Relaxed structures from a DFT study of Sb on Ge's site at the 90° Shockley partial in Ge (Fd-3m)

They can include metastable forms and reference structures, such as a clean host or a free molecule. Learned potentials proposed many of the starting structures, and made any amorphous part.

The defect in the dipole's cell (Ge575Sb, charge +1), relaxed in r2SCAN:
576
Lattice="19.6782 -19.7375 0.0104 21.9969 19.7375 -0.0297 0 0 16.0607" pbc="T T T"
Ge 20.509 -16.855 0.016
Ge 22.789 -16.016 0.014
Ge 15.742 -13.562 0.015
Ge 22.697 -13.559 0.01
Ge 18.06 -12.734 0.015
Ge 24.975 -12.693 0.007
Ge 11.011 -10.287 0.018
Ge 18.024 -10.267 0.01
Ge 24.947 -10.251 0.004
Ge 20.346 -9.449 0.008
Ge 20.374 -6.987 0.008
Ge 27.267 -6.996 -0.004
Ge 15.733 -6.157 0.003
Ge 22.698 -6.165 0.004
Ge 29.575 -6.197 0.018
Ge 8.612 -6.139 0.01
Ge 29.609 -3.753 0.028
Ge 8.528 -3.663 -0.002
Ge 15.832 -3.688 0.003
Ge 22.8 -3.704 0.005
Ge 3.829 -2.875 0.021
Ge 18.204 -2.879 0.002
Ge 25.132 -2.882 -0.004
Ge 18.515 -0.426 0.01
Ge 1.13 0.416 0.032
Ge 20.849 0.417 -0.009
Ge 35.553 2.815 0.021
Ge 7.673 2.919 -0.005
Ge 21.138 2.869 0.004
Ge 14.354 3.021 0.016
Ge 23.481 3.704 0.008
Ge 37.848 3.71 0.002
Ge 16.656 3.766 0.003
Ge 30.659 6.097 0.019
Ge 16.718 6.201 0.006
Ge 23.603 6.165 -0.002
Ge 33.006 6.944 -0.004
Ge 19.023 7.007 -0.001
Ge 25.944 6.979 0.004
Ge 25.979 9.449 -0.003
Ge 12.158 9.457 -0.014
Ge 19.046 9.454 0.001
Ge 14.457 10.253 0.023
Ge 21.348 10.282 -0.007
Ge 28.309 10.272 0.016
Ge 21.315 12.739 -0.009
Ge 28.288 12.749 -0.003
Ge 16.722 13.501 -0.014
Ge 23.619 13.566 -0.011
Ge 23.525 16.026 -0.012
Ge 18.899 16.831 -0.014
Ge 3.496 -0.412 0.082
Ge 7.95 0.451 0.072
Ge 30.609 3.592 0.078
Ge 14.434 12.685 0.057
Ge 31.922 -3.002 0.16
Ge 13.922 0.643 0.275
Ge 32.489 -0.667 0.704
Ge 11.603 0.651 1.304
Ge 34.801 -0.64 1.73
Ge 11.04 3.003 1.841
Ge 12.198 -6.079 1.943
Ge 12.233 -3.574 1.875
Ge 24.333 0.405 1.938
Ge 8.716 7.067 1.937
Ge 17.059 -16.855 2.028
Ge 19.35 -16.013 2.027
Ge 19.239 -13.556 2.019
Ge 26.125 -13.526 1.999
Ge 14.511 -12.792 2.02
Ge 21.541 -12.73 2.015
Ge 14.505 -10.295 2.011
Ge 21.504 -10.273 2.012
Ge 28.376 -10.249 1.983
Ge 16.844 -9.461 2.02
Ge 30.69 -9.497 2.002
Ge 9.839 -9.432 2.026
Ge 23.807 -9.439 2.013
Ge 30.683 -7.079 2.01
Ge 16.875 -6.981 2.022
Ge 23.833 -6.988 2.011
Ge 9.844 -6.922 2.012
Ge 19.22 -6.17 2.018
Ge 26.143 -6.171 2.004
Ge 5.034 -3.684 2.035
Ge 19.324 -3.703 2.021
Ge 26.233 -3.718 2.006
Ge 35.226 -3.029 2.013
Ge 21.673 -2.876 2.01
Ge 28.546 -2.917 2.043
Ge 7.355 -2.824 2.043
Ge 14.677 -2.815 1.988
Ge 28.804 -0.455 1.961
Ge 21.96 -0.422 1.99
Ge 17.487 0.424 2.039
Ge 39.374 0.418 1.99
Ge 4.266 2.888 2.015
Ge 17.711 2.881 2.016
Ge 24.65 2.858 1.994
Ge 34.18 3.533 2.003
Ge 27.045 3.647 1.992
Ge 20.031 3.707 2.013
Ge 6.51 3.77 1.98
Ge 13.269 3.899 1.997
Ge 27.126 6.129 1.995
Ge 34.167 6.055 1.996
Ge 20.141 6.163 2.007
Ge 13.297 6.304 2.01
Ge 29.487 6.926 2.039
Ge 15.606 7.034 2.014
Ge 22.46 6.997 2.005
Ge 29.508 9.432 2.014
Ge 15.61 9.461 2.025
Ge 22.496 9.458 2.004
Ge 17.903 10.279 2.009
Ge 24.817 10.283 2.002
Ge 17.867 12.721 2.008
Ge 24.794 12.75 2
Ge 20.153 13.554 2.001
Ge 27.113 13.586 2.004
Ge 20.055 16.004 1.993
Ge 22.332 16.847 1.993
Ge 22.022 19.309 2.004
Ge 32.972 -6.29 2.105
Ge 15.174 -0.384 2.086
Ge 4.67 0.436 2.088
Ge 31.72 2.755 2.132
Ge 32.961 -3.869 2.167
Ge 7.084 -0.353 2.197
Ge 31.098 0.347 2.418
Ge 11.739 -0.355 3.607
Ge 35.766 0.349 3.83
Ge 11.13 -2.763 3.91
Ge 38.18 -0.441 3.937
Ge 27.659 0.378 3.937
Ge 9.886 3.855 3.862
Ge 9.871 6.278 3.921
Ge 20.52 -16.85 4.033
Ge 22.796 -16.008 4.033
Ge 15.733 -13.583 4.021
Ge 22.693 -13.558 4.024
Ge 18.053 -12.749 4.023
Ge 24.979 -12.727 4.017
Ge 11.009 -10.299 4.027
Ge 18.024 -10.282 4.021
Ge 24.939 -10.284 4.015
Ge 20.345 -9.46 4.02
Ge 27.231 -9.467 3.998
Ge 13.337 -9.426 4.009
Ge 20.376 -6.998 4.019
Ge 27.233 -7.04 4.01
Ge 13.352 -6.921 3.985
Ge 29.543 -6.311 4.013
Ge 22.696 -6.167 4.017
Ge 8.682 -6.051 4.03
Ge 15.714 -6.129 4.027
Ge 29.57 -3.906 4.026
Ge 36.339 -3.777 4.046
Ge 22.798 -3.711 4.013
Ge 15.787 -3.647 4.034
Ge 8.67 -3.53 4.023
Ge 3.799 -2.884 4.031
Ge 18.181 -2.863 4.029
Ge 25.12 -2.887 4.008
Ge 3.478 -0.421 4.037
Ge 25.344 -0.431 3.984
Ge 1.152 0.425 4.012
Ge 20.868 0.416 4.033
Ge 28.16 2.809 4.034
Ge 35.496 2.82 3.981
Ge 14.288 2.909 3.981
Ge 21.158 2.87 4.013
Ge 7.621 3.018 4.014
Ge 16.599 3.713 4.018
Ge 23.507 3.7 4.001
Ge 37.817 3.686 3.99
Ge 16.695 6.166 4.02
Ge 23.618 6.167 4.005
Ge 33 6.928 4.011
Ge 19.004 6.984 4.012
Ge 25.962 6.983 3.999
Ge 12.158 7.071 4.015
Ge 19.034 9.435 4.011
Ge 12.152 9.489 4.022
Ge 26 9.463 4.002
Ge 14.466 10.24 4.042
Ge 21.337 10.271 4.011
Ge 28.338 10.299 4.011
Ge 21.305 12.728 4.009
Ge 28.338 12.796 4.004
Ge 16.72 13.519 4.026
Ge 23.607 13.555 4.005
Ge 23.504 16.012 4
Ge 18.904 16.845 4
Ge 18.496 -0.41 4.086
Ge 14.032 0.447 4.064
Ge 30.647 6.082 4.078
Ge 14.451 12.66 4.077
Ge 31.8 -3.012 4.183
Ge 30.604 3.577 4.152
Ge 8.049 0.63 4.301
Ge 31.236 -0.66 4.719
Ge 10.358 0.642 5.342
Ge 28.915 -0.651 5.744
Ge 39.354 0.409 5.942
Ge 10.919 2.983 5.87
Ge 17.026 -16.865 6.031
Ge 19.327 -16.027 6.036
Ge 19.228 -13.567 6.034
Ge 26.123 -13.51 6.039
Ge 14.559 -12.738 6.027
Ge 21.531 -12.741 6.033
Ge 14.53 -10.26 6.013
Ge 21.493 -10.285 6.03
Ge 28.384 -10.259 6.001
Ge 23.796 -9.458 6.022
Ge 30.683 -9.464 6.037
Ge 9.837 -9.438 6.034
Ge 16.863 -9.445 6.026
Ge 16.891 -6.976 6.022
Ge 23.815 -7.011 6.025
Ge 30.679 -7.043 6.045
Ge 9.844 -6.933 6.033
Ge 19.233 -6.167 6.025
Ge 26.12 -6.208 6.017
Ge 12.193 -6.088 6.009
Ge 26.179 -3.772 6.02
Ge 5.016 -3.706 6.027
Ge 19.339 -3.706 6.023
Ge 12.22 -3.585 5.984
Ge 28.482 -3.028 6.007
Ge 21.687 -2.876 6.022
Ge 35.172 -2.926 6.029
Ge 7.317 -2.82 6.019
Ge 34.896 -0.457 5.952
Ge 21.979 -0.423 6.033
Ge 24.313 0.421 6.011
Ge 4.272 2.901 6.029
Ge 17.698 2.874 6.027
Ge 24.627 2.873 6.019
Ge 13.229 3.744 5.998
Ge 20.028 3.699 6.016
Ge 26.999 3.688 6.013
Ge 34.32 3.667 6.022
Ge 6.521 3.794 6.043
Ge 34.237 6.143 6.01
Ge 13.265 6.189 6.007
Ge 20.138 6.16 6.019
Ge 27.107 6.158 6.018
Ge 8.732 7.047 5.956
Ge 15.571 6.989 6.029
Ge 22.462 6.985 6.012
Ge 29.46 6.969 6.045
Ge 15.593 9.428 6.046
Ge 22.496 9.448 6.014
Ge 29.497 9.458 6.026
Ge 17.894 10.246 6.021
Ge 24.817 10.269 6.011
Ge 17.87 12.687 6.018
Ge 24.789 12.736 6.009
Ge 20.148 13.555 6.014
Ge 27.105 13.567 6.008
Ge 20.061 16.012 6.011
Ge 22.341 16.852 6.009
Ge 22.042 19.318 5.982
Ge 32.979 -6.274 6.088
Ge 32.957 -3.854 6.139
Ge 14.632 -2.813 6.067
Ge 6.804 -0.382 6.13
Ge 4.501 0.434 6.069
Ge 17.316 0.429 6.095
Ge 31.997 2.796 6.125
Ge 14.89 -0.345 6.203
Ge 32.615 0.382 6.428
Ge 10.228 -0.387 7.62
Ge 27.939 0.334 7.842
Ge 10.852 -2.799 7.916
Ge 36.046 0.376 7.924
Ge 9.889 3.843 7.912
Ge 20.508 -16.855 8.046
Ge 22.788 -16.016 8.044
Ge 15.743 -13.562 8.04
Ge 22.697 -13.559 8.04
Ge 18.06 -12.733 8.044
Ge 24.975 -12.693 8.037
Ge 11.011 -10.288 8.043
Ge 18.024 -10.267 8.039
Ge 24.947 -10.251 8.034
Ge 13.349 -9.45 8.023
Ge 20.346 -9.449 8.038
Ge 27.249 -9.435 8.009
Ge 13.378 -6.961 8
Ge 20.374 -6.987 8.038
Ge 27.267 -6.996 8.025
Ge 15.733 -6.157 8.032
Ge 22.698 -6.165 8.034
Ge 29.575 -6.197 8.047
Ge 8.612 -6.138 8.037
Ge 36.326 -3.799 8.011
Ge 8.529 -3.663 8.028
Ge 15.832 -3.688 8.032
Ge 22.8 -3.704 8.034
Ge 18.204 -2.879 8.031
Ge 25.133 -2.882 8.024
Ge 18.515 -0.426 8.039
Ge 25.511 -0.438 7.955
Ge 38.349 -0.438 7.986
Ge 20.848 0.417 8.017
Ge 28.202 2.802 7.973
Ge 35.545 2.816 8.019
Ge 7.673 2.919 8.026
Ge 21.138 2.869 8.028
Ge 14.354 3.021 8.046
Ge 30.611 3.594 8.035
Ge 23.481 3.705 8.019
Ge 37.842 3.71 8.023
Ge 16.657 3.766 8.033
Ge 30.657 6.098 8.032
Ge 16.718 6.201 8.036
Ge 23.602 6.166 8.026
Ge 9.864 6.264 7.966
Ge 33.005 6.944 8.011
Ge 12.163 7.037 8.009
Ge 19.023 7.007 8.028
Ge 25.943 6.981 8.022
Ge 12.158 9.457 8.017
Ge 19.046 9.454 8.031
Ge 25.979 9.45 8.025
Ge 21.349 10.282 8.022
Ge 28.309 10.273 8.03
Ge 21.315 12.739 8.021
Ge 28.288 12.75 8.022
Ge 16.721 13.504 8.016
Ge 23.619 13.566 8.018
Ge 23.525 16.026 8.017
Ge 18.897 16.832 8.016
Ge 29.609 -3.753 8.054
Ge 3.829 -2.875 8.051
Ge 3.496 -0.412 8.113
Ge 1.13 0.416 8.062
Ge 7.95 0.452 8.103
Ge 14.457 10.253 8.054
Ge 14.434 12.685 8.088
Ge 31.923 -3.003 8.181
Ge 13.922 0.643 8.305
Ge 32.494 -0.666 8.7
Ge 11.603 0.651 9.334
Ge 34.799 -0.638 9.751
Ge 12.233 -3.572 9.905
Ge 11.041 3.003 9.871
Ge 19.239 -13.556 10.048
Ge 26.125 -13.525 10.029
Ge 14.518 -12.789 10.047
Ge 21.541 -12.73 10.046
Ge 14.506 -10.291 10.039
Ge 21.504 -10.273 10.042
Ge 28.376 -10.248 10.013
Ge 16.845 -9.46 10.049
Ge 30.69 -9.496 10.033
Ge 23.807 -9.44 10.043
Ge 30.683 -7.077 10.04
Ge 23.832 -6.989 10.041
Ge 9.845 -6.917 10.041
Ge 19.22 -6.17 10.047
Ge 26.143 -6.173 10.033
Ge 12.2 -6.077 9.972
Ge 26.231 -3.72 10.035
Ge 35.226 -3.026 10.041
Ge 21.671 -2.878 10.039
Ge 14.678 -2.814 10.017
Ge 28.801 -0.46 9.979
Ge 21.955 -0.423 10.018
Ge 24.327 0.401 9.961
Ge 39.372 0.418 10.017
Ge 31.786 2.693 10.026
Ge 4.266 2.888 10.045
Ge 17.712 2.881 10.045
Ge 24.625 2.856 10.015
Ge 34.22 3.543 10.021
Ge 20.033 3.706 10.04
Ge 27.01 3.658 9.975
Ge 6.509 3.77 10.011
Ge 13.27 3.899 10.028
Ge 27.114 6.139 10.023
Ge 34.171 6.064 10.011
Ge 20.141 6.163 10.036
Ge 13.297 6.304 10.041
Ge 15.607 7.035 10.044
Ge 22.459 6.997 10.033
Ge 29.471 6.953 10.031
Ge 8.716 7.068 9.968
Ge 22.496 9.458 10.033
Ge 29.504 9.454 10.035
Ge 17.903 10.279 10.039
Ge 24.817 10.284 10.03
Ge 17.866 12.722 10.037
Ge 24.794 12.75 10.03
Ge 20.153 13.554 10.03
Ge 27.114 13.585 10.032
Ge 20.055 16.004 10.022
Ge 22.332 16.847 10.023
Ge 22.021 19.309 10.033
Ge 17.055 -16.855 10.051
Ge 19.347 -16.013 10.055
Ge 9.842 -9.427 10.051
Ge 16.875 -6.98 10.052
Ge 32.971 -6.286 10.135
Ge 5.034 -3.684 10.064
Ge 19.323 -3.703 10.05
Ge 28.547 -2.923 10.071
Ge 7.356 -2.824 10.073
Ge 15.174 -0.383 10.115
Ge 4.67 0.436 10.119
Ge 17.488 0.424 10.069
Ge 15.611 9.461 10.056
Ge 32.96 -3.862 10.194
Ge 7.085 -0.353 10.227
Ge 31.107 0.313 10.437
Ge 11.739 -0.354 11.638
Ge 11.13 -2.762 11.94
Ge 35.765 0.34 11.857
Ge 9.886 3.855 11.892
Ge 24.979 -12.727 12.047
Ge 24.939 -10.284 12.046
Ge 20.345 -9.461 12.05
Ge 27.232 -9.466 12.028
Ge 13.347 -9.415 12.039
Ge 20.373 -7 12.049
Ge 27.233 -7.039 12.04
Ge 13.355 -6.913 12.016
Ge 29.544 -6.31 12.044
Ge 22.693 -6.173 12.047
Ge 22.79 -3.717 12.043
Ge 25.111 -2.901 12.038
Ge 25.317 -0.448 12.013
Ge 38.182 -0.442 11.966
Ge 27.637 0.323 11.964
Ge 1.151 0.425 12.042
Ge 35.507 2.811 12.01
Ge 14.29 2.909 12.012
Ge 21.154 2.87 12.044
Ge 7.621 3.018 12.045
Ge 16.602 3.712 12.048
Ge 23.501 3.702 12.032
Ge 37.824 3.686 12.02
Ge 23.612 6.168 12.035
Ge 9.872 6.278 11.952
Ge 19.005 6.984 12.043
Ge 25.955 6.988 12.03
Ge 33.04 6.955 12.038
Ge 12.159 7.072 12.045
Ge 19.035 9.434 12.041
Ge 25.998 9.468 12.033
Ge 21.337 10.271 12.042
Ge 28.336 10.303 12.042
Ge 21.306 12.728 12.039
Ge 28.337 12.8 12.035
Ge 23.607 13.554 12.035
Ge 23.504 16.011 12.03
Ge 18.905 16.844 12.029
Ge 20.518 -16.85 12.062
Ge 22.795 -16.008 12.062
Ge 15.734 -13.583 12.051
Ge 22.693 -13.558 12.054
Ge 18.054 -12.749 12.054
Ge 11.017 -10.275 12.057
Ge 18.023 -10.282 12.052
Ge 8.682 -6.05 12.061
Ge 15.717 -6.125 12.057
Ge 29.571 -3.904 12.058
Ge 36.34 -3.778 12.074
Ge 15.788 -3.645 12.065
Ge 8.67 -3.529 12.054
Ge 3.8 -2.885 12.062
Ge 18.182 -2.862 12.06
Ge 3.477 -0.422 12.068
Ge 18.495 -0.41 12.116
Ge 14.032 0.448 12.094
Ge 20.867 0.415 12.063
Ge 27.973 2.766 12.057
Ge 16.695 6.165 12.05
Ge 30.649 6.247 12.1
Ge 12.152 9.49 12.052
Ge 14.465 10.242 12.072
Ge 14.45 12.663 12.107
Ge 16.72 13.518 12.055
Ge 31.801 -3.01 12.215
Sb 30.592 3.567 12.201
Ge 8.049 0.63 12.331
Ge 31.231 -0.656 12.759
Ge 10.358 0.642 13.372
Ge 28.913 -0.65 13.788
Ge 10.92 2.983 13.901
Ge 14.531 -10.257 14.046
Ge 28.384 -10.258 14.031
Ge 26.121 -6.208 14.049
Ge 12.194 -6.086 14.041
Ge 12.22 -3.583 14.016
Ge 28.483 -3.03 14.04
Ge 34.915 -0.468 13.986
Ge 24.308 0.416 14.047
Ge 39.354 0.408 13.974
Ge 13.23 3.744 14.028
Ge 20.03 3.698 14.05
Ge 13.265 6.189 14.037
Ge 27.098 6.166 14.049
Ge 8.732 7.047 13.987
Ge 22.462 6.985 14.046
Ge 22.496 9.448 14.046
Ge 24.817 10.269 14.044
Ge 17.871 12.687 14.048
Ge 24.788 12.736 14.04
Ge 20.149 13.554 14.045
Ge 27.106 13.565 14.042
Ge 20.061 16.012 14.041
Ge 22.341 16.851 14.039
Ge 22.042 19.318 14.013
Ge 17.026 -16.866 14.065
Ge 19.327 -16.027 14.067
Ge 19.227 -13.567 14.066
Ge 26.123 -13.509 14.069
Ge 14.565 -12.735 14.059
Ge 21.531 -12.742 14.063
Ge 21.493 -10.285 14.061
Ge 23.796 -9.459 14.053
Ge 30.684 -9.463 14.068
Ge 9.84 -9.434 14.07
Ge 16.865 -9.444 14.057
Ge 16.891 -6.975 14.053
Ge 23.815 -7.012 14.056
Ge 30.679 -7.042 14.076
Ge 9.844 -6.929 14.065
Ge 32.978 -6.27 14.119
Ge 19.233 -6.167 14.056
Ge 26.178 -3.772 14.052
Ge 5.016 -3.707 14.058
Ge 19.337 -3.706 14.054
Ge 21.684 -2.878 14.053
Ge 35.179 -2.934 14.062
Ge 7.317 -2.82 14.05
Ge 14.632 -2.812 14.098
Ge 21.974 -0.425 14.065
Ge 4.501 0.434 14.099
Ge 17.316 0.43 14.126
Ge 4.272 2.901 14.059
Ge 17.699 2.874 14.059
Ge 24.602 2.871 14.059
Ge 26.967 3.696 14.086
Ge 34.374 3.678 14.065
Ge 6.521 3.794 14.073
Ge 20.138 6.16 14.05
Ge 34.241 6.153 14.054
Ge 15.572 6.989 14.059
Ge 29.447 6.991 14.111
Ge 15.593 9.428 14.076
Ge 29.494 9.477 14.065
Ge 17.894 10.245 14.05
Ge 32.958 -3.848 14.176
Ge 6.803 -0.382 14.16
Ge 14.891 -0.345 14.234
Ge 32.094 2.756 14.32
Ge 32.634 0.333 14.485
Ge 10.228 -0.387 15.651
Ge 10.851 -2.799 15.947
Ge 27.936 0.334 15.886
Ge 9.888 3.843 15.942
Ge 27.249 -9.435 16.039
Ge 13.378 -6.961 16.032
Ge 36.329 -3.803 16.046
Ge 25.509 -0.438 15.99
Ge 38.352 -0.44 16.019
Ge 36.049 0.374 15.963
Ge 28.2 2.8 16.022
Ge 9.864 6.264 15.996
Ge 12.163 7.037 16.039
Ge 13.349 -9.45 16.056
